Relaxed structures from a DFT study of the etch step (*N)3Si(NH2) + H2O(g) → (*N)3Si(OH) + NH3(g) (H2O replacing NH2) on β-Si3N4(10-10) with 4.5 NH2 and 4.5 NH per nm²

They can include metastable forms, forms that only their symmetry keeps from distorting, and reference structures, such as a clean host or a free molecule. Many lattices were held, and may come from another functional. Learned potentials proposed many of the starting structures, and made any amorphous part.

A slab (29 H, 53 N, 1 O and 36 Si atoms), relaxed in r2SCAN+rVV10 with the first 48 atoms held:
119
Lattice="11.5584 0 0 -1.5723 11.451 0 0 0 25" pbc="T T F"
H 10.957 0.417 6
H 8.768 2.325 6
H 6.58 4.234 6
H 4.391 6.142 6
H 2.203 8.051 6
H 0.014 9.96 6
H 4.838 0.961 7.159
H 2.649 2.869 7.159
H 0.461 4.778 7.159
H 9.831 6.686 7.159
H 7.642 8.595 7.159
H 5.454 10.504 7.159
Si 10.872 0.317 7.477
Si 8.683 2.225 7.477
Si 6.495 4.134 7.477
Si 4.306 6.042 7.477
Si 2.118 7.951 7.477
Si -0.071 9.859 7.477
N 5.232 0.477 7.955
N 9.247 0.663 7.975
N 3.044 2.386 7.955
N 7.058 2.571 7.975
N 0.855 4.294 7.955
N 4.87 4.48 7.975
N 10.225 6.203 7.955
N 2.681 6.388 7.975
N 8.037 8.111 7.955
N 0.493 8.297 7.975
N 5.848 10.02 7.955
N 9.863 10.205 7.975
N 0.355 1.511 8.179
N 9.725 3.42 8.179
N 7.536 5.328 8.179
N 5.348 7.237 8.179
N 3.159 9.145 8.179
N 0.971 11.054 8.179
Si 1.998 1.187 8.629
Si -0.191 3.095 8.629
Si 9.18 5.003 8.629
Si 6.991 6.912 8.629
Si 4.803 8.82 8.629
Si 2.614 10.729 8.629
Si 6.138 1.516 8.997
Si 3.95 3.425 8.997
Si 1.761 5.333 8.997
Si -0.427 7.242 8.997
Si 8.943 9.15 8.997
Si 6.754 11.059 8.997
N 7.254 0.601 9.948
N 5.061 2.507 9.945
N 2.871 4.414 9.945
N 0.683 6.321 9.943
N 10.054 8.232 9.943
N 7.87 10.146 9.946
N 2.123 1.271 10.355
N -0.07 3.168 10.36
N 9.303 5.084 10.358
N 7.115 6.993 10.359
N 4.934 8.906 10.355
N 2.744 10.817 10.354
Si 3.243 0.353 11.301
Si 1.049 2.249 11.311
Si 10.414 4.155 11.309
Si 8.224 6.064 11.308
Si 6.039 7.978 11.309
Si 3.859 9.891 11.302
Si 7.379 0.724 11.679
Si 5.179 2.629 11.674
Si 2.989 4.535 11.672
Si 0.802 6.441 11.669
Si 10.173 8.339 11.669
Si 7.978 10.266 11.673
N 4.621 4.204 12.147
N 2.432 6.108 12.15
N 0.252 8.017 12.14
N 9.016 0.392 12.164
N 6.81 2.295 12.15
N 9.61 9.909 12.153
N 4.139 1.416 12.307
N 1.946 3.325 12.303
N -0.244 5.233 12.306
N 9.133 7.13 12.316
N 2.949 8.838 12.331
N 6.949 9.043 12.31
N 0.762 10.755 12.34
N 4.765 10.957 12.3
N 0.159 1.196 12.372
N 9.51 3.116 12.356
N 7.325 5.026 12.362
N 5.137 6.937 12.364
Si 7.888 3.455 12.845
Si 5.698 5.363 12.846
Si 3.508 7.276 12.835
Si 1.336 9.192 12.815
Si -0.866 11.074 12.804
Si 10.095 1.57 12.876
H 4.499 0.968 13.141
H 0.122 4.778 13.135
H 9.567 6.628 13.084
H 7.372 8.549 13.089
H 2.276 2.904 13.162
H 5.09 10.53 13.159
O 1.303 9.071 14.454
N -0.901 10.749 14.526
N 10.13 1.558 14.589
N 7.846 3.211 14.552
N 5.637 5.128 14.557
N 3.424 7.077 14.551
H 0.478 9.501 14.767
H 6.94 3.443 14.95
H 4.732 5.396 14.94
H 2.511 7.319 14.925
H 9.791 10.399 14.91
H 4.097 7.655 15.048
H 10.709 0.882 15.055
H 9.24 1.696 15.051
H 8.565 3.711 15.064
H 6.353 5.634 15.068
H -0.481 11.425 15.155

A slab (29 H, 53 N, 1 O and 36 Si atoms), relaxed in r2SCAN+rVV10 with the first 48 atoms held:
119
Lattice="11.5584 0 0 -1.5723 11.451 0 0 0 25" pbc="T T F"
H 10.957 0.417 6
H 8.768 2.325 6
H 6.58 4.234 6
H 4.391 6.142 6
H 2.203 8.051 6
H 0.014 9.96 6
H 4.838 0.961 7.159
H 2.649 2.869 7.159
H 0.461 4.778 7.159
H 9.831 6.686 7.159
H 7.642 8.595 7.159
H 5.454 10.504 7.159
Si 10.872 0.317 7.477
Si 8.683 2.225 7.477
Si 6.495 4.134 7.477
Si 4.306 6.042 7.477
Si 2.118 7.951 7.477
Si -0.071 9.859 7.477
N 5.232 0.477 7.955
N 9.247 0.663 7.975
N 3.044 2.386 7.955
N 7.058 2.571 7.975
N 0.855 4.294 7.955
N 4.87 4.48 7.975
N 10.225 6.203 7.955
N 2.681 6.388 7.975
N 8.037 8.111 7.955
N 0.493 8.297 7.975
N 5.848 10.02 7.955
N 9.863 10.205 7.975
N 0.355 1.511 8.179
N 9.725 3.42 8.179
N 7.536 5.328 8.179
N 5.348 7.237 8.179
N 3.159 9.145 8.179
N 0.971 11.054 8.179
Si 1.998 1.187 8.629
Si -0.191 3.095 8.629
Si 9.18 5.003 8.629
Si 6.991 6.912 8.629
Si 4.803 8.82 8.629
Si 2.614 10.729 8.629
Si 6.138 1.516 8.997
Si 3.95 3.425 8.997
Si 1.761 5.333 8.997
Si -0.427 7.242 8.997
Si 8.943 9.15 8.997
Si 6.754 11.059 8.997
N 7.248 0.6 9.944
N 5.061 2.508 9.945
N 2.873 4.416 9.944
N 0.687 6.323 9.945
N 10.056 8.234 9.947
N 7.868 10.142 9.947
N 2.123 1.269 10.355
N -0.067 3.175 10.357
N 9.3 5.082 10.36
N 7.113 6.989 10.36
N 4.937 8.905 10.355
N 2.743 10.816 10.353
Si 3.232 0.339 11.305
Si 1.036 2.238 11.307
Si 10.411 4.151 11.309
Si 8.23 6.07 11.312
Si 6.047 7.983 11.309
Si 3.86 9.893 11.297
Si 7.368 0.722 11.672
Si 5.178 2.616 11.671
Si 2.978 4.515 11.667
Si 0.791 6.439 11.672
Si 10.176 8.363 11.678
Si 7.991 10.265 11.678
N 8.995 0.387 12.141
N 4.611 4.189 12.148
N 0.254 8.013 12.149
N 6.809 2.297 12.153
N 2.426 6.085 12.161
N 9.622 9.932 12.164
N 0.138 1.197 12.349
N 4.132 1.411 12.305
N 1.94 3.309 12.315
N -0.241 5.222 12.311
N 9.139 7.138 12.309
N 2.954 8.831 12.319
N 6.951 9.045 12.313
N 0.759 10.742 12.34
N 4.756 10.958 12.302
N 9.515 3.11 12.36
N 7.322 5.033 12.374
N 5.136 6.936 12.369
Si 10.08 1.536 12.846
Si 5.686 5.354 12.824
Si 3.496 7.274 12.8
Si 1.33 9.197 12.819
Si 7.893 3.454 12.85
Si -0.852 11.103 12.884
H 2.356 2.807 13.094
H 0.176 4.731 13.095
H 9.532 6.673 13.119
H 7.364 8.568 13.106
H 5.115 10.516 13.14
H 4.471 0.971 13.153
N 10.063 1.265 14.541
N 5.581 5.075 14.53
N 3.253 7.192 14.535
O 1.304 9.114 14.457
N 7.877 3.213 14.561
N -0.768 11.035 14.588
H 1.941 8.421 14.753
H 4.675 4.845 14.91
H 2.932 6.301 14.889
H 9.192 1.513 14.997
H 6.997 3.503 14.976
H 8.633 3.683 15.046
H -0.086 10.391 14.973
H 10.855 1.624 15.06
H 4.014 7.522 15.116
H 9.916 11.017 15.092
H 6.071 5.702 15.155

A slab (29 H, 53 N, 1 O and 36 Si atoms), relaxed in r2SCAN+rVV10 with the first 48 atoms held:
119
Lattice="11.5584 0 0 -1.5723 11.451 0 0 0 25" pbc="T T F"
H 10.957 0.417 6
H 8.768 2.325 6
H 6.58 4.234 6
H 4.391 6.142 6
H 2.203 8.051 6
H 0.014 9.96 6
H 4.838 0.961 7.159
H 2.649 2.869 7.159
H 0.461 4.778 7.159
H 9.831 6.686 7.159
H 7.642 8.595 7.159
H 5.454 10.504 7.159
Si 10.872 0.317 7.477
Si 8.683 2.225 7.477
Si 6.495 4.134 7.477
Si 4.306 6.042 7.477
Si 2.118 7.951 7.477
Si -0.071 9.859 7.477
N 5.232 0.477 7.955
N 9.247 0.663 7.975
N 3.044 2.386 7.955
N 7.058 2.571 7.975
N 0.855 4.294 7.955
N 4.87 4.48 7.975
N 10.225 6.203 7.955
N 2.681 6.388 7.975
N 8.037 8.111 7.955
N 0.493 8.297 7.975
N 5.848 10.02 7.955
N 9.863 10.205 7.975
N 0.355 1.511 8.179
N 9.725 3.42 8.179
N 7.536 5.328 8.179
N 5.348 7.237 8.179
N 3.159 9.145 8.179
N 0.971 11.054 8.179
Si 1.998 1.187 8.629
Si -0.191 3.095 8.629
Si 9.18 5.003 8.629
Si 6.991 6.912 8.629
Si 4.803 8.82 8.629
Si 2.614 10.729 8.629
Si 6.138 1.516 8.997
Si 3.95 3.425 8.997
Si 1.761 5.333 8.997
Si -0.427 7.242 8.997
Si 8.943 9.15 8.997
Si 6.754 11.059 8.997
N 7.248 0.599 9.945
N 5.062 2.508 9.946
N 2.873 4.416 9.944
N 0.686 6.323 9.945
N 10.056 8.234 9.947
N 7.868 10.142 9.947
N 2.123 1.269 10.355
N -0.066 3.176 10.357
N 9.3 5.082 10.359
N 7.114 6.99 10.36
N 4.938 8.905 10.354
N 2.743 10.816 10.353
Si 3.233 0.34 11.305
Si 1.037 2.239 11.307
Si 10.412 4.152 11.308
Si 8.231 6.071 11.312
Si 6.049 7.984 11.308
Si 3.861 9.893 11.297
Si 7.369 0.722 11.673
Si 5.178 2.618 11.673
Si 2.979 4.516 11.667
Si 0.792 6.44 11.671
Si 10.176 8.364 11.678
Si 7.992 10.267 11.678
N 8.996 0.388 12.143
N 0.255 8.015 12.148
N 6.81 2.298 12.154
N 4.611 4.192 12.151
N 2.426 6.087 12.159
N 9.623 9.933 12.164
N 0.14 1.198 12.35
N 4.13 1.415 12.305
N 1.939 3.311 12.315
N -0.242 5.225 12.309
N 9.14 7.139 12.308
N 2.956 8.831 12.32
N 6.951 9.047 12.311
N 0.761 10.743 12.343
N 4.753 10.96 12.3
N 9.517 3.112 12.362
N 7.325 5.033 12.375
N 5.139 6.938 12.37
Si 10.082 1.538 12.847
Si 5.69 5.356 12.826
Si 3.498 7.273 12.798
Si 1.332 9.197 12.818
Si 7.895 3.453 12.85
Si -0.851 11.103 12.884
H 2.353 2.813 13.097
H 0.166 4.739 13.1
H 9.534 6.673 13.118
H 7.345 8.582 13.121
H 4.455 0.984 13.163
H 5.085 10.537 13.158
N 10.069 1.268 14.542
N 5.6 5.079 14.534
N 3.263 7.181 14.533
O 1.306 9.109 14.456
N 7.877 3.208 14.561
N -0.769 11.03 14.588
H 1.954 8.427 14.755
H 4.687 4.911 14.929
H 2.907 6.301 14.879
H 9.2 1.523 14.999
H 6.992 3.488 14.973
H -0.084 10.389 14.973
H 10.865 1.622 15.057
H 8.626 3.686 15.051
H 6.131 5.69 15.142
H 4.036 7.478 15.117
H 9.914 11.01 15.09
